Relaxed structures: Rb2NbBr2I4

A uniaxial stress strained Rb2NbBr2I4 along [100]. Positive strain is tensile. Indices refer to the conventional cell of the ordered crystal (C2/m). The atoms and the rest of the lattice relaxed, so that the only stress is the imposed one.

Rb2NbBr2I4 (C2/m), relaxed in PBEsol (VASP):
{"group": "C2/m", "cell": {"a": 10.281, "b": 11.475, "c": 7.6, "beta": 132.4}, "sites": [["Br", "4i", 0.2238, 0, 0.4363], ["I", "4h", 0, 0.2563, 0.5], ["I", "4i", 0.2053, 0.5, 0.991], ["Nb", "2d", 0, 0.5, 0.5], ["Rb", "4g", 0, 0.2262, 0]]}

Rb2NbBr2I4 (C2/m), relaxed in vdW-DF-cx (SIESTA):
{"group": "C2/m", "cell": {"a": 10.231, "b": 11.49, "c": 7.589, "beta": 132.09}, "sites": [["Br", "4i", 0.223, 0, 0.4402], ["I", "4h", 0, 0.2546, 0.5], ["I", "4i", 0.2078, 0.5, 0.9941], ["Nb", "2d", 0, 0.5, 0.5], ["Rb", "4g", 0, 0.2268, 0]]}

Rb2NbBr2I4 (C2/m), +0.5% uniaxial strain along [100], relaxed in r2SCAN (VASP):
{"group": "C2/m", "cell": {"a": 10.477, "b": 11.761, "c": 7.774, "beta": 132.29}, "sites": [["Br", "4i", 0.207, 0, 0.4333], ["I", "4h", 0, 0.2407, 0.5], ["I", "4i", 0.2177, 0.5, 0.0155], ["Nb", "2c", 0, 0, 0.5], ["Rb", "4g", 0, 0.2272, 0]]}

Rb2NbBr2I4 (C2/m), +0.5% uniaxial strain along [100], relaxed in PBEsol (VASP):
{"group": "C2/m", "cell": {"a": 10.329, "b": 11.46, "c": 7.611, "beta": 132.6}, "sites": [["Br", "4i", 0.2248, 0, 0.4362], ["I", "4h", 0, 0.256, 0.5], ["I", "4i", 0.2061, 0.5, 0.9918], ["Nb", "2d", 0, 0.5, 0.5], ["Rb", "4g", 0, 0.2268, 0]]}

Rb2NbBr2I4 (C2/m), +0.5% uniaxial strain along [100], relaxed in vdW-DF-cx (SIESTA):
{"group": "C2/m", "cell": {"a": 10.279, "b": 11.476, "c": 7.599, "beta": 132.29}, "sites": [["Br", "4i", 0.2239, 0, 0.44], ["I", "4h", 0, 0.2543, 0.5], ["I", "4i", 0.2085, 0.5, 0.9949], ["Nb", "2d", 0, 0.5, 0.5], ["Rb", "4g", 0, 0.2273, 0]]}

Rb2NbBr2I4 (C2/m), +1% uniaxial strain along [100], relaxed in r2SCAN (VASP):
{"group": "C2/m", "cell": {"a": 10.529, "b": 11.749, "c": 7.78, "beta": 132.48}, "sites": [["Br", "4i", 0.2055, 0, 0.4324], ["I", "4h", 0, 0.2409, 0.5], ["I", "4i", 0.2172, 0.5, 0.0147], ["Nb", "2c", 0, 0, 0.5], ["Rb", "4g", 0, 0.2277, 0]]}

Rb2NbBr2I4 (C2/m), +1% uniaxial strain along [100], relaxed in PBEsol (VASP):
{"group": "C2/m", "cell": {"a": 10.38, "b": 11.444, "c": 7.623, "beta": 132.81}, "sites": [["Br", "4i", 0.2258, 0, 0.436], ["I", "4h", 0, 0.2558, 0.5], ["I", "4i", 0.2068, 0.5, 0.9926], ["Nb", "2d", 0, 0.5, 0.5], ["Rb", "4g", 0, 0.2274, 0]]}

Rb2NbBr2I4 (C2/m), +1% uniaxial strain along [100], relaxed in vdW-DF-cx (SIESTA):
{"group": "C2/m", "cell": {"a": 10.33, "b": 11.458, "c": 7.612, "beta": 132.5}, "sites": [["Br", "4i", 0.225, 0, 0.44], ["I", "4h", 0, 0.254, 0.5], ["I", "4i", 0.2093, 0.5, 0.9957], ["Nb", "2d", 0, 0.5, 0.5], ["Rb", "4g", 0, 0.2278, 0]]}

Rb2NbBr2I4 (C2/m), +1.5% uniaxial strain along [100], relaxed in r2SCAN (VASP):
{"group": "C2/m", "cell": {"a": 10.581, "b": 11.737, "c": 7.787, "beta": 132.67}, "sites": [["Br", "4i", 0.2041, 0, 0.4318], ["I", "4h", 0, 0.2411, 0.5], ["I", "4i", 0.2168, 0.5, 0.0138], ["Nb", "2c", 0, 0, 0.5], ["Rb", "4g", 0, 0.2282, 0]]}

Rb2NbBr2I4 (C2/m), +1.5% uniaxial strain along [100], relaxed in PBEsol (VASP):
{"group": "C2/m", "cell": {"a": 10.432, "b": 11.429, "c": 7.636, "beta": 133.02}, "sites": [["Br", "4i", 0.2268, 0, 0.436], ["I", "4h", 0, 0.2555, 0.5], ["I", "4i", 0.2076, 0.5, 0.9934], ["Nb", "2d", 0, 0.5, 0.5], ["Rb", "4g", 0, 0.228, 0]]}

Rb2NbBr2I4 (C2/m), +1.5% uniaxial strain along [100], relaxed in vdW-DF-cx (SIESTA):
{"group": "C2/m", "cell": {"a": 10.381, "b": 11.44, "c": 7.624, "beta": 132.7}, "sites": [["Br", "4i", 0.2261, 0, 0.4402], ["I", "4h", 0, 0.2537, 0.5], ["I", "4i", 0.2102, 0.5, 0.9964], ["Nb", "2d", 0, 0.5, 0.5], ["Rb", "4g", 0, 0.2283, 0]]}

Rb2NbBr2I4 (C2/m), +1.5% uniaxial strain along [100], other dimensions held, relaxed in r2SCAN (VASP):
{"group": "C2/m", "cell": {"a": 10.581, "b": 11.775, "c": 7.82, "beta": 132.52}, "sites": [["Br", "4i", 0.2045, 0, 0.4328], ["I", "4h", 0, 0.2405, 0.5], ["I", "4i", 0.2183, 0.5, 0.0164], ["Nb", "2c", 0, 0, 0.5], ["Rb", "4g", 0, 0.2278, 0]]}

Rb2NbBr2I4 (C2/m), +1.5% uniaxial strain along [100], other dimensions held, relaxed in PBEsol (VASP):
{"group": "C2/m", "cell": {"a": 10.432, "b": 11.464, "c": 7.662, "beta": 132.85}, "sites": [["Br", "4i", 0.2269, 0, 0.4361], ["I", "4h", 0, 0.2561, 0.5], ["I", "4i", 0.2064, 0.5, 0.9908], ["Nb", "2d", 0, 0.5, 0.5], ["Rb", "4g", 0, 0.2274, 0]]}

Rb2NbBr2I4 (C2/m), +1.5% uniaxial strain along [100], other dimensions held, relaxed in vdW-DF-cx (SIESTA):
{"group": "C2/m", "cell": {"a": 10.381, "b": 11.49, "c": 7.639, "beta": 132.5}, "sites": [["Br", "4i", 0.2266, 0, 0.4411], ["I", "4h", 0, 0.2545, 0.5], ["I", "4i", 0.2093, 0.5, 0.9945], ["Nb", "2d", 0, 0.5, 0.5], ["Rb", "4g", 0, 0.2278, 0]]}
